Relaxed structures from a DFT study of interstitial H in amorphous In-Zn oxide (In:Zn = 1:3)

They can include metastable forms and reference structures, such as a clean host or a free molecule. Learned potentials proposed many of the starting structures, and made any amorphous part.

A periodic cell (HIn18O81Zn54, charge +1), relaxed in r2SCAN:
154
Lattice="12.4215 0 0 0 12.4215 0 0 0 12.4215" pbc="T T T"
In 9.283 1.08 0.084
Zn 7.311 4.172 0.117
O 3.203 7.303 0.184
Zn 1.26 7.659 0.224
O 10.386 6.543 0.3
Zn 4.794 11.14 0.272
O 0.893 9.798 0.494
O 1.748 4.473 0.6
Zn 10.551 4.522 0.623
In 3.772 5.178 0.578
O 10.302 11.762 0.594
O 5.943 0.365 0.672
Zn 1.008 2.482 0.671
O 0.218 0.592 0.845
O 5.443 9.244 0.81
In 4.505 1.841 0.995
O 7.681 7.032 1.544
In 1.959 12.04 1.47
O 11.774 3.335 1.626
O 8.751 4.293 1.575
O 8.141 10.678 1.557
O 2.583 1.674 1.678
O 5.079 3.684 1.722
Zn 11.063 7.455 1.814
O 0.505 6.925 1.856
Zn 6.186 5.843 1.997
In 4.024 8.297 2.024
In 7.138 8.97 2.109
O 3.795 11.219 2.113
Zn 7.225 12.336 2.121
O 8.77 1.194 2.151
Zn 11.591 1.24 2.32
Zn 10.005 10.924 2.322
In 0.675 4.918 2.417
Zn 0.563 9.427 2.449
O 4.346 6.256 2.461
O 11.035 9.271 2.596
Zn 8.779 5.884 2.793
Zn 8.428 2.973 2.932
O 2.304 8.648 3.121
O 1.175 11.171 3.29
Zn 5.04 3.079 3.514
O 2.391 4.251 3.478
O 10.404 6.539 3.474
Zn 2.188 2.285 3.552
O 5.597 8.658 3.63
Zn 4.473 12.304 3.588
O 10.744 12.181 3.664
O 0.36 1.708 3.876
O 7.131 5.753 3.886
O 8.254 8.888 3.859
O 6.44 12.022 3.87
O 6.873 2.538 4.036
Zn 2.732 10.297 4.119
O 3.912 1.612 4.168
Zn 3.823 5.544 4.169
Zn 9.298 0.814 4.292
O 12.374 4.671 4.463
In 10.141 8.472 4.455
Zn 0.202 12.302 4.511
O 9.612 2.764 4.596
Zn 1.654 7.736 4.723
Zn 5.982 10.275 4.747
Zn 11.57 2.936 4.78
Zn 6.774 4.271 5.034
O 4.808 4.207 5.146
In 7.102 7.58 5.054
O 12.16 8.09 5.148
O 4.196 11.048 5.111
H 10.479 10.98 5.139
Zn 11.37 6.14 5.179
Zn 6.593 0.996 5.266
Zn 1.691 4.499 5.368
O 2.608 6.323 5.609
O 10.31 10.244 5.772
O 2.139 9.306 5.923
O 8.405 0.491 6.038
Zn 3.986 2.588 5.99
O 9.146 7.201 5.971
O 7.064 9.647 6.267
O 0.289 11.798 6.343
O 2.182 2.998 6.371
In 0.125 9.73 6.395
O 5.682 6.93 6.563
O 11.26 2.443 6.733
O 5.393 1.485 6.788
In 9.175 2.742 6.753
O 7.375 3.845 6.8
Zn 3.522 10.421 6.77
Zn 3.694 7.445 6.949
In 8.609 10.957 6.973
O 11.77 5.868 7.06
Zn 11.586 0.62 7.349
Zn 6.467 5.446 7.585
Zn 1.129 5.949 7.785
In 9.651 6.434 7.838
O 4.502 9.101 7.848
Zn 11.673 4.003 7.879
In 6.474 8.455 8.06
Zn 1.714 2.532 8.167
O 10.191 11.85 8.247
Zn 4.381 0.584 8.309
In 6.538 2.456 8.31
O 9.81 4.371 8.294
O 3.17 11.522 8.361
O 2.43 7.098 8.464
O 0.267 9.777 8.454
O 7.635 6.745 8.556
Zn 1.27 11.706 8.63
O 0.519 1.08 8.671
O 8.559 2.087 8.722
O 0.912 4.269 8.809
O 7.898 9.973 8.816
O 3.4 2.1 9.06
O 5.845 4.293 9.113
O 6.07 0.648 9.379
O 10.448 7.51 9.399
Zn 0.991 8.286 9.427
Zn 4.02 10.088 9.493
Zn 11.252 10.666 9.454
Zn 9.299 0.507 9.598
Zn 6.873 11.305 9.876
Zn 4.234 3.643 10.015
Zn 9.146 8.793 9.969
O 5.45 7.473 10.062
In 9.432 3.582 10.247
Zn 6.573 5.848 10.35
In 3.408 7.129 10.437
O 2.567 9.121 10.354
Zn 12.351 1.163 10.604
O 0.348 11.592 10.551
Zn 2.963 1.3 10.847
O 10.461 1.657 10.803
O 3.2 5.058 10.792
O 5.382 10.495 10.782
In 1.052 4.551 10.928
Zn 11.147 6.535 10.898
O 0.711 6.894 10.861
O 10.427 9.937 10.984
O 11.248 4.506 11.125
O 8.306 5.244 11.073
O 8.198 12.166 11.075
O 1.333 2.395 11.163
Zn 6.431 1.245 11.267
O 4.666 2.284 11.421
Zn 6.048 8.723 11.444
Zn 1.9 10.591 11.353
O 7.993 8.672 11.562
O 7.919 2.524 11.69
O 3.043 12.063 11.925
Zn 8.858 10.507 12.098
Zn 8.531 6.888 12.212
Zn 11.786 10.906 12.214
O 5.834 5.448 12.345

A periodic cell (HIn18O81Zn54, charge +1), relaxed in HSE06:
154
Lattice="12.4215 0 0 0 12.4215 0 0 0 12.4215" pbc="T T T"
In 9.293 1.055 0.057
Zn 7.338 4.167 0.115
O 3.206 7.287 0.183
Zn 1.259 7.629 0.222
O 10.389 6.559 0.302
Zn 4.784 11.148 0.286
O 0.855 9.738 0.464
O 1.756 4.482 0.601
Zn 10.551 4.539 0.629
In 3.776 5.172 0.579
O 10.307 11.74 0.571
O 5.937 0.377 0.681
Zn 0.997 2.496 0.678
O 5.428 9.248 0.826
O 0.215 0.618 0.867
In 4.505 1.846 0.986
O 7.67 7.045 1.542
In 1.96 12.09 1.474
O 11.781 3.368 1.64
O 8.749 4.302 1.588
O 8.137 10.669 1.56
O 2.594 1.698 1.671
O 5.053 3.672 1.724
Zn 11.077 7.45 1.832
O 0.508 6.901 1.858
Zn 6.19 5.843 1.994
In 4.027 8.277 2.021
O 8.802 1.193 2.111
In 7.133 8.972 2.112
O 3.78 11.264 2.118
Zn 7.239 12.342 2.118
Zn 11.58 1.248 2.335
Zn 10.012 10.924 2.309
In 0.68 4.916 2.424
O 4.351 6.252 2.448
Zn 0.571 9.448 2.427
O 11.043 9.273 2.608
Zn 8.775 5.902 2.793
Zn 8.455 2.95 2.926
O 2.316 8.655 3.103
O 1.177 11.186 3.259
Zn 2.189 2.296 3.547
Zn 5.05 3.068 3.515
O 2.383 4.26 3.481
O 10.399 6.55 3.485
O 5.608 8.651 3.622
Zn 4.485 12.31 3.606
O 10.728 12.175 3.67
O 8.26 8.86 3.849
O 0.357 1.714 3.882
O 7.136 5.757 3.889
O 6.45 12.028 3.87
O 6.887 2.536 4.028
Zn 2.735 10.313 4.09
O 3.906 1.617 4.173
Zn 3.829 5.546 4.158
Zn 9.312 0.809 4.339
O 12.374 4.683 4.472
In 10.142 8.472 4.455
Zn 0.196 12.297 4.489
O 9.618 2.752 4.615
Zn 1.659 7.771 4.731
Zn 5.987 10.271 4.738
Zn 11.582 2.946 4.801
Zn 6.778 4.264 5.026
In 7.116 7.573 5.045
O 4.817 4.21 5.129
O 4.204 11.036 5.106
H 10.465 10.974 5.13
Zn 11.381 6.155 5.193
O 12.152 8.101 5.166
Zn 6.596 1.002 5.271
Zn 1.698 4.527 5.364
O 2.632 6.349 5.586
O 10.294 10.243 5.763
O 2.107 9.358 5.892
Zn 3.981 2.608 5.984
O 9.158 7.197 5.977
O 8.391 0.473 6.055
O 7.08 9.638 6.253
O 0.253 11.799 6.319
O 2.188 3.043 6.396
In 0.112 9.745 6.391
O 5.713 6.92 6.555
O 5.391 1.505 6.794
O 11.249 2.451 6.753
In 9.182 2.771 6.766
O 7.385 3.848 6.795
Zn 3.517 10.402 6.76
Zn 3.725 7.397 6.959
In 8.607 10.951 6.967
O 11.778 5.871 7.081
Zn 11.588 0.619 7.354
Zn 6.498 5.449 7.605
Zn 1.121 5.934 7.847
In 9.651 6.442 7.841
O 4.513 9.08 7.831
Zn 11.663 4.015 7.892
In 6.484 8.459 8.027
Zn 1.714 2.53 8.176
O 10.176 11.85 8.242
Zn 4.385 0.59 8.315
In 6.544 2.458 8.299
O 9.8 4.387 8.307
O 0.269 9.773 8.441
O 3.186 11.51 8.354
O 2.444 7.086 8.472
O 7.639 6.773 8.556
Zn 1.288 11.694 8.648
O 0.527 1.061 8.671
O 8.556 2.108 8.713
O 0.897 4.255 8.841
O 7.877 9.98 8.794
O 3.393 2.09 9.071
O 5.848 4.279 9.109
O 6.082 0.661 9.371
O 10.426 7.499 9.404
Zn 1.017 8.297 9.424
Zn 11.251 10.666 9.432
Zn 4.024 10.064 9.48
Zn 9.287 0.522 9.585
Zn 6.859 11.305 9.876
Zn 4.234 3.634 10.016
Zn 9.115 8.782 9.957
O 5.433 7.461 10.081
In 9.431 3.587 10.253
Zn 6.552 5.838 10.372
In 3.406 7.115 10.448
O 2.578 9.113 10.362
Zn 12.35 1.149 10.604
O 0.346 11.573 10.551
O 10.457 1.657 10.794
O 3.199 5.051 10.796
O 0.714 6.876 10.847
O 5.372 10.496 10.781
Zn 2.951 1.305 10.861
In 1.053 4.544 10.945
Zn 11.15 6.53 10.897
O 10.399 9.935 10.945
O 11.241 4.501 11.131
O 8.303 5.244 11.071
O 8.192 12.166 11.066
O 1.319 2.394 11.172
Zn 6.436 1.249 11.267
O 4.662 2.272 11.421
Zn 6.033 8.729 11.45
Zn 1.893 10.571 11.381
O 7.979 8.672 11.559
O 7.94 2.518 11.682
O 3.021 12.056 11.938
Zn 8.844 10.502 12.09
Zn 8.535 6.895 12.219
Zn 11.757 10.832 12.178
O 5.835 5.42 12.356

A periodic cell (HIn18O81Zn54, charge -1), relaxed in r2SCAN:
154
Lattice="12.4215 0 0 0 12.4215 0 0 0 12.4215" pbc="T T T"
In 9.466 1.01 0.01
O 5.894 5.354 0.02
Zn 7.383 4.112 0.143
O 3.256 7.186 0.171
Zn 4.789 11.178 0.2
O 10.42 6.577 0.284
Zn 1.341 6.868 0.268
O 10.366 11.58 0.436
O 6.039 0.336 0.586
Zn 10.504 4.568 0.641
O 1.613 4.711 0.62
In 3.819 4.981 0.587
O 1.008 10.349 0.644
Zn 0.888 2.684 0.708
O 12.37 0.923 0.78
O 5.386 9.295 0.817
In 4.323 1.515 0.967
In 1.699 12.213 1.412
O 7.725 7.084 1.512
O 8.171 10.7 1.549
O 4.889 3.423 1.632
O 8.744 4.302 1.625
O 2.381 1.816 1.663
O 11.7 3.521 1.773
Zn 11.072 7.556 1.765
O 3.807 11.825 1.91
O 8.848 1.207 2
Zn 6.257 5.9 1.978
O 0.529 7.027 1.958
In 4.031 8.19 1.986
In 7.152 9.011 2.086
Zn 7.266 12.386 2.077
Zn 10.091 10.986 2.241
Zn 11.476 1.435 2.389
O 4.394 6.16 2.414
Zn 0.666 9.458 2.354
In 0.539 5.024 2.603
O 11.121 9.34 2.561
Zn 8.83 5.925 2.789
Zn 8.499 2.89 2.933
O 2.397 8.751 3.106
O 1.173 11.278 3.292
Zn 5.053 3.016 3.443
O 10.466 6.589 3.391
O 2.286 4.311 3.519
O 10.761 12.297 3.535
Zn 2.147 2.334 3.575
O 5.633 8.608 3.577
Zn 4.469 12.323 3.637
O 7.166 5.738 3.846
O 8.318 8.82 3.808
O 6.447 11.997 3.823
O 0.325 1.749 3.932
O 6.889 2.514 3.994
Zn 3.818 5.5 4.108
O 3.858 1.628 4.18
Zn 2.621 10.408 4.188
In 10.229 8.575 4.424
Zn 9.404 0.694 4.493
Zn 0.11 12.3 4.53
O 9.627 2.692 4.636
O 12.312 4.75 4.66
Zn 1.683 7.823 4.729
Zn 5.986 10.233 4.7
Zn 11.592 2.97 4.862
Zn 6.769 4.257 4.993
In 7.199 7.541 5.033
O 4.821 4.176 5.064
O 12.206 8.044 5.123
O 4.213 11.002 5.09
Zn 6.608 0.971 5.228
Zn 11.247 6.225 5.281
Zn 1.698 4.632 5.462
O 2.71 6.397 5.498
O 9.285 6.96 5.882
O 2.011 9.438 5.88
Zn 3.981 2.599 5.958
O 10.321 9.936 6.022
O 8.348 0.416 6.055
O 7.087 9.544 6.18
O 2.183 3.044 6.332
In 12.404 9.736 6.433
O 0.28 11.827 6.364
O 5.811 6.857 6.556
O 5.393 1.48 6.741
O 11.268 2.504 6.793
In 9.189 2.815 6.783
O 7.365 3.859 6.772
Zn 3.488 10.336 6.751
Zn 3.859 7.218 6.934
In 8.699 10.863 6.901
O 11.819 5.991 7.209
Zn 11.643 0.681 7.37
Zn 6.64 5.467 7.68
O 4.485 9.027 7.805
Zn 11.683 4.082 7.892
In 9.727 6.507 7.867
Zn 1.1 6.117 8.009
In 6.469 8.482 8.01
Zn 1.732 2.534 8.111
O 10.172 11.97 8.149
Zn 4.385 0.556 8.271
In 6.517 2.445 8.272
O 9.802 4.42 8.302
O 3.192 11.488 8.324
O 2.748 6.776 8.426
O 0.281 9.766 8.488
O 7.73 6.88 8.567
Zn 1.283 11.675 8.616
O 0.596 1.084 8.7
O 8.538 2.119 8.698
O 7.82 10.015 8.744
O 0.931 4.246 8.777
O 3.457 2.143 8.976
O 5.932 4.297 9.15
Zn 11.242 10.787 9.282
O 6.051 0.667 9.354
Zn 9.258 0.499 9.549
O 10.483 7.532 9.48
Zn 3.955 10.003 9.455
Zn 6.831 11.332 9.838
Zn 9.051 8.778 9.889
Zn 4.316 3.613 10.027
Zn 0.562 8.566 10.024
O 5.431 7.415 10.114
In 9.421 3.568 10.242
In 3.348 7.07 10.409
O 2.508 9.082 10.37
Zn 6.519 5.821 10.479
O 0.349 11.569 10.521
Zn 12.396 1.101 10.695
Zn 2.99 1.349 10.739
O 10.499 1.628 10.695
O 10.151 10.164 10.658
O 5.342 10.468 10.724
O 0.807 6.628 10.777
In 1.083 4.447 10.854
O 3.258 4.957 10.867
Zn 11.168 6.448 10.893
O 8.142 12.236 11.037
O 8.31 5.276 11.078
O 1.364 2.397 11.205
O 11.215 4.45 11.154
Zn 6.49 1.283 11.288
O 4.687 2.251 11.436
Zn 6.002 8.726 11.44
Zn 1.962 10.633 11.372
O 7.954 8.692 11.547
H 12.184 8.843 11.47
O 8.035 2.534 11.664
O 3.047 12.178 11.829
Zn 8.772 10.55 12.039
Zn 11.712 10.515 11.974
Zn 8.557 6.925 12.176

A periodic cell (HIn18O81Zn54, charge -1), relaxed in HSE06:
154
Lattice="12.4215 0 0 0 12.4215 0 0 0 12.4215" pbc="T T T"
O 5.892 5.322 0.043
Zn 7.412 4.111 0.152
O 3.256 7.18 0.173
Zn 4.792 11.183 0.196
O 10.419 6.588 0.293
Zn 1.348 6.854 0.27
O 10.342 11.596 0.435
O 6.036 0.344 0.579
Zn 10.51 4.578 0.643
O 1.628 4.7 0.613
In 3.82 4.975 0.592
O 1.001 10.363 0.647
Zn 0.879 2.662 0.702
O 12.386 0.895 0.795
O 5.373 9.294 0.824
In 4.324 1.515 0.968
In 1.717 12.214 1.405
O 7.706 7.09 1.508
O 2.384 1.811 1.65
O 4.857 3.412 1.642
O 8.751 4.304 1.639
O 8.161 10.685 1.551
O 11.711 3.521 1.763
Zn 11.093 7.545 1.788
O 3.815 11.855 1.904
O 8.843 1.215 1.964
Zn 6.249 5.902 1.989
O 0.53 6.982 1.96
In 4.026 8.185 1.981
In 7.144 9.007 2.088
Zn 7.267 12.381 2.069
Zn 10.082 10.986 2.237
Zn 11.477 1.413 2.385
O 4.385 6.166 2.408
Zn 0.662 9.495 2.362
In 0.552 4.998 2.594
O 11.122 9.344 2.571
Zn 8.82 5.943 2.784
Zn 8.51 2.872 2.937
O 2.393 8.746 3.094
O 1.197 11.292 3.286
Zn 5.058 3.002 3.448
O 10.449 6.608 3.405
O 2.283 4.305 3.518
O 10.746 12.299 3.539
Zn 2.148 2.327 3.556
O 5.636 8.607 3.565
Zn 4.464 12.319 3.645
O 8.318 8.799 3.799
O 6.438 12.002 3.815
O 0.319 1.754 3.929
O 7.165 5.745 3.853
O 6.896 2.518 4
Zn 3.811 5.502 4.103
O 3.853 1.625 4.184
Zn 2.62 10.388 4.192
In 10.223 8.574 4.425
Zn 9.424 0.691 4.546
Zn 0.113 12.303 4.51
O 12.308 4.753 4.646
O 9.625 2.684 4.664
Zn 1.681 7.829 4.736
Zn 5.992 10.232 4.687
Zn 11.598 2.973 4.872
O 4.82 4.179 5.05
Zn 6.761 4.259 4.994
In 7.206 7.538 5.028
O 12.202 8.06 5.125
O 4.214 10.987 5.084
Zn 6.616 0.967 5.23
Zn 11.263 6.238 5.282
Zn 1.695 4.633 5.447
O 2.711 6.4 5.495
Zn 3.977 2.611 5.948
O 9.294 6.961 5.891
O 2 9.447 5.883
O 10.317 9.922 6.024
O 8.327 0.354 6.053
O 7.1 9.533 6.162
O 2.188 3.066 6.349
O 0.249 11.823 6.343
In 12.395 9.741 6.429
O 5.822 6.855 6.547
O 5.397 1.502 6.745
Zn 3.494 10.325 6.75
O 11.262 2.518 6.805
In 9.206 2.89 6.797
O 7.374 3.881 6.774
Zn 3.868 7.198 6.944
In 8.706 10.845 6.898
O 11.831 5.994 7.216
Zn 11.634 0.68 7.368
Zn 6.651 5.483 7.703
O 4.508 9.022 7.801
Zn 11.687 4.099 7.902
In 9.735 6.522 7.864
In 6.487 8.491 7.971
Zn 1.735 2.538 8.121
Zn 1.107 6.103 8.052
O 10.169 11.963 8.153
Zn 4.391 0.569 8.275
In 6.53 2.454 8.257
O 9.804 4.444 8.316
O 3.206 11.486 8.317
O 2.756 6.78 8.443
O 7.739 6.913 8.545
O 0.278 9.772 8.473
Zn 1.292 11.668 8.605
O 0.596 1.073 8.683
O 8.544 2.146 8.674
O 7.817 10.022 8.723
O 0.927 4.241 8.803
O 3.447 2.131 8.991
O 5.928 4.283 9.146
O 6.066 0.687 9.344
Zn 11.235 10.779 9.286
Zn 3.964 9.992 9.446
Zn 9.253 0.525 9.529
O 10.471 7.524 9.48
Zn 6.829 11.337 9.83
Zn 9.043 8.778 9.89
Zn 4.309 3.601 10.028
Zn 0.584 8.576 10.017
O 5.422 7.391 10.148
In 9.419 3.583 10.247
In 3.353 7.062 10.42
O 2.523 9.077 10.372
Zn 6.482 5.79 10.519
O 0.349 11.57 10.507
Zn 12.382 1.104 10.661
O 10.486 1.639 10.696
O 10.164 10.143 10.67
O 5.349 10.465 10.715
Zn 2.973 1.349 10.758
O 0.806 6.612 10.774
In 1.089 4.447 10.87
O 3.263 4.954 10.875
Zn 11.175 6.458 10.902
O 8.147 12.232 11.018
O 8.3 5.279 11.08
O 1.341 2.398 11.199
O 11.204 4.452 11.155
Zn 6.476 1.292 11.28
O 4.669 2.243 11.445
Zn 5.999 8.729 11.441
Zn 1.949 10.622 11.375
O 7.95 8.692 11.544
H 12.22 8.836 11.474
O 8.032 2.537 11.64
O 3.045 12.16 11.826
Zn 8.773 10.545 12.033
Zn 11.711 10.559 11.978
Zn 8.56 6.93 12.183
In 9.434 1.004 12.404

A periodic cell (HIn18O81Zn54, charge -1), relaxed in r2SCAN:
154
Lattice="12.4215 0 0 0 12.4215 0 0 0 12.4215" pbc="T T T"
In 9.29 1.058 0.03
Zn 7.312 4.16 0.112
O 3.21 7.323 0.185
Zn 1.249 7.589 0.242
Zn 4.737 11.152 0.241
O 10.401 6.591 0.268
O 0.892 9.751 0.436
O 10.316 11.711 0.487
O 5.925 0.334 0.633
Zn 10.519 4.57 0.602
In 3.755 5.159 0.621
Zn 1.047 2.56 0.678
O 1.717 4.483 0.677
O 0.176 0.749 0.773
O 5.422 9.294 0.805
In 4.504 1.808 0.985
In 1.874 12.075 1.373
O 7.691 7.084 1.514
O 8.146 10.71 1.527
O 8.735 4.29 1.578
O 2.584 1.671 1.666
O 11.725 3.421 1.651
O 5.035 3.651 1.718
Zn 11.024 7.502 1.808
Zn 6.198 5.885 1.945
O 0.478 6.976 1.914
O 8.684 1.232 2.003
In 4.009 8.32 2.021
In 7.134 9.016 2.085
O 3.732 11.288 2.065
Zn 7.215 12.353 2.105
Zn 11.565 1.437 2.271
Zn 10.026 10.988 2.27
O 4.356 6.271 2.43
Zn 0.552 9.395 2.414
In 0.644 4.964 2.468
O 11.014 9.321 2.575
Zn 8.757 5.887 2.763
Zn 8.472 2.921 2.939
O 2.303 8.697 3.112
O 1.092 11.212 3.168
O 10.341 6.607 3.442
O 10.745 12.393 3.431
Zn 2.196 2.327 3.54
Zn 5.059 3.072 3.516
O 2.377 4.286 3.503
O 5.582 8.666 3.592
Zn 4.429 12.314 3.568
O 0.376 1.782 3.849
O 7.095 5.748 3.82
O 8.223 8.948 3.843
O 6.393 12.028 3.836
O 6.886 2.547 4.037
Zn 3.836 5.547 4.12
Zn 2.632 10.398 4.074
O 3.9 1.629 4.176
Zn 0.102 12.336 4.395
Zn 9.407 0.726 4.469
O 12.365 4.72 4.494
In 10.108 8.564 4.485
O 9.631 2.724 4.613
Zn 5.938 10.279 4.734
Zn 11.603 2.964 4.819
Zn 1.607 7.838 4.769
Zn 6.782 4.295 5.017
In 7.106 7.583 4.996
O 4.813 4.224 5.133
Zn 11.284 6.186 5.12
O 12.124 8.08 5.123
O 4.153 11.046 5.085
Zn 6.595 0.989 5.241
Zn 1.691 4.619 5.416
O 2.66 6.412 5.492
O 1.945 9.506 5.823
O 9.039 7.14 5.916
O 10.278 10.071 5.933
O 8.366 0.447 6.05
Zn 3.96 2.623 5.986
O 0.236 11.951 6.23
O 6.992 9.644 6.258
In 12.344 9.874 6.325
O 2.186 3.104 6.409
O 5.763 6.887 6.489
Zn 3.432 10.355 6.721
O 5.374 1.5 6.757
O 11.26 2.485 6.753
In 9.178 2.796 6.771
O 7.358 3.861 6.788
Zn 3.816 7.219 6.857
In 8.664 10.871 6.925
O 11.502 5.804 6.984
Zn 11.584 0.656 7.359
Zn 6.371 5.414 7.621
In 9.528 6.393 7.796
O 4.383 8.971 7.765
Zn 11.665 4.03 7.902
Zn 0.585 6.395 8.018
In 6.42 8.441 8.016
Zn 1.68 2.645 8.197
O 10.188 11.882 8.236
Zn 4.359 0.598 8.268
In 6.534 2.429 8.284
O 9.768 4.34 8.335
O 3.194 11.507 8.319
H 2.892 5.455 8.365
O 0.322 10.06 8.364
O 3.566 6.143 8.463
O 7.552 6.73 8.582
Zn 1.295 11.812 8.58
O 0.516 1.152 8.702
O 8.538 2.061 8.688
O 0.902 4.467 8.783
O 7.86 9.939 8.788
Zn 1.158 8.408 8.929
O 3.385 2.124 9.036
O 5.895 4.236 9.162
O 6.044 0.628 9.347
O 10.354 7.425 9.383
Zn 4.031 10.043 9.42
Zn 11.264 10.712 9.426
Zn 9.283 0.503 9.567
Zn 6.853 11.291 9.822
Zn 9.107 8.764 9.915
Zn 4.26 3.639 10.04
O 5.437 7.513 10.116
O 2.537 9.028 10.181
In 9.396 3.578 10.263
Zn 6.562 5.882 10.362
In 3.389 7.048 10.448
O 0.338 11.6 10.585
Zn 12.354 1.144 10.701
O 5.344 10.499 10.732
Zn 2.944 1.291 10.811
O 10.45 1.649 10.775
O 3.211 4.974 10.922
Zn 11.203 6.552 10.861
O 10.409 9.894 10.892
In 1.03 4.564 10.952
O 0.763 6.721 10.983
O 8.168 12.159 11.034
O 1.345 2.432 11.144
O 11.2 4.489 11.124
O 8.286 5.264 11.096
Zn 6.427 1.218 11.239
Zn 1.871 10.497 11.254
O 4.653 2.228 11.405
Zn 6.036 8.755 11.454
O 7.899 2.528 11.633
O 7.984 8.706 11.551
O 2.981 12.014 11.854
Zn 8.85 10.503 12.053
Zn 11.752 10.752 12.146
Zn 8.546 6.92 12.182
O 5.831 5.434 12.369

A periodic cell (HIn18O81Zn54, charge -1), relaxed in HSE06:
154
Lattice="12.4215 0 0 0 12.4215 0 0 0 12.4215" pbc="T T T"
Zn 7.338 4.157 0.114
O 3.21 7.31 0.194
O 10.402 6.598 0.287
Zn 1.248 7.559 0.259
Zn 4.733 11.155 0.251
O 0.859 9.712 0.418
O 10.311 11.707 0.477
O 5.914 0.347 0.633
Zn 10.522 4.576 0.612
In 3.761 5.151 0.622
Zn 1.04 2.559 0.674
O 1.732 4.477 0.679
O 0.181 0.743 0.79
O 5.412 9.291 0.819
In 4.497 1.812 0.972
In 1.886 12.104 1.376
O 7.681 7.095 1.516
O 8.141 10.7 1.527
O 8.738 4.293 1.595
O 2.59 1.682 1.657
O 11.737 3.431 1.657
O 5.009 3.633 1.721
Zn 11.041 7.491 1.84
O 8.684 1.24 1.949
Zn 6.198 5.889 1.95
O 0.482 6.941 1.931
In 4.014 8.302 2.021
In 7.131 9.015 2.089
O 3.725 11.316 2.065
Zn 7.222 12.356 2.092
Zn 11.566 1.438 2.274
Zn 10.027 10.986 2.261
O 4.355 6.266 2.423
Zn 0.555 9.423 2.398
In 0.658 4.945 2.47
O 11.018 9.323 2.591
Zn 8.752 5.902 2.761
Zn 8.489 2.893 2.937
O 2.31 8.698 3.095
O 1.105 11.223 3.149
O 10.726 12.4 3.429
Zn 2.2 2.326 3.536
Zn 5.069 3.055 3.515
O 2.374 4.283 3.508
O 10.327 6.618 3.465
O 5.591 8.658 3.581
Zn 4.441 12.31 3.579
O 7.099 5.754 3.825
O 8.227 8.926 3.836
O 6.399 12.028 3.826
O 0.374 1.787 3.851
O 6.898 2.542 4.037
Zn 3.833 5.544 4.114
Zn 2.639 10.394 4.059
O 3.898 1.624 4.172
Zn 0.1 12.336 4.367
Zn 9.435 0.713 4.533
O 12.371 4.72 4.495
In 10.104 8.56 4.495
O 9.634 2.709 4.639
Zn 5.948 10.273 4.721
Zn 11.614 2.967 4.836
Zn 1.613 7.856 4.769
Zn 6.78 4.29 5.007
In 7.115 7.577 4.992
O 4.818 4.221 5.115
Zn 11.31 6.195 5.122
O 12.125 8.09 5.128
O 4.161 11.028 5.077
Zn 6.608 0.982 5.242
Zn 1.701 4.626 5.414
O 2.668 6.423 5.483
O 1.936 9.528 5.812
O 9.028 7.149 5.934
Zn 3.963 2.629 5.973
O 10.273 10.043 5.952
O 8.348 0.388 6.055
O 7.002 9.631 6.244
O 0.191 11.948 6.198
In 12.34 9.881 6.318
O 2.193 3.113 6.411
O 5.775 6.882 6.482
Zn 3.439 10.346 6.714
O 5.381 1.514 6.759
O 11.252 2.5 6.773
In 9.193 2.855 6.785
O 7.369 3.876 6.78
Zn 3.831 7.193 6.867
In 8.665 10.852 6.924
O 11.484 5.805 6.991
Zn 11.584 0.657 7.356
Zn 6.4 5.422 7.631
In 9.527 6.412 7.803
O 4.404 8.968 7.761
Zn 11.657 4.047 7.922
Zn 0.562 6.405 8.031
In 6.431 8.445 7.983
Zn 1.688 2.649 8.197
O 10.178 11.887 8.231
Zn 4.369 0.606 8.273
In 6.542 2.436 8.269
O 0.326 10.081 8.344
O 3.212 11.504 8.313
O 9.757 4.364 8.353
H 2.852 5.48 8.393
O 3.534 6.154 8.483
O 7.548 6.756 8.582
Zn 1.315 11.81 8.584
O 0.525 1.142 8.688
O 8.537 2.084 8.661
O 0.896 4.46 8.799
O 7.845 9.943 8.768
Zn 1.175 8.437 8.909
O 3.381 2.116 9.043
O 5.893 4.225 9.15
O 6.06 0.644 9.338
O 10.336 7.412 9.399
Zn 4.033 10.028 9.416
Zn 11.267 10.727 9.409
Zn 9.269 0.524 9.545
Zn 6.845 11.292 9.821
Zn 9.094 8.766 9.912
Zn 4.258 3.636 10.037
O 5.42 7.496 10.148
O 2.542 9.023 10.189
In 9.394 3.59 10.27
Zn 6.547 5.876 10.379
In 3.386 7.044 10.467
O 0.34 11.598 10.581
Zn 12.347 1.145 10.675
O 5.343 10.498 10.73
Zn 2.932 1.295 10.82
O 10.441 1.653 10.762
O 3.216 4.973 10.93
Zn 11.202 6.543 10.875
O 10.395 9.909 10.864
In 1.036 4.561 10.96
O 0.757 6.687 11.007
O 8.166 12.161 11.02
O 1.328 2.434 11.144
O 11.188 4.478 11.133
O 8.282 5.271 11.097
Zn 6.424 1.229 11.234
Zn 1.86 10.482 11.277
O 4.643 2.222 11.403
O 7.98 8.706 11.55
Zn 6.032 8.76 11.458
O 7.91 2.531 11.61
O 2.967 12.007 11.861
Zn 8.845 10.503 12.046
Zn 11.738 10.74 12.122
Zn 8.553 6.926 12.195
In 9.286 1.042 12.418
O 5.834 5.408 12.389
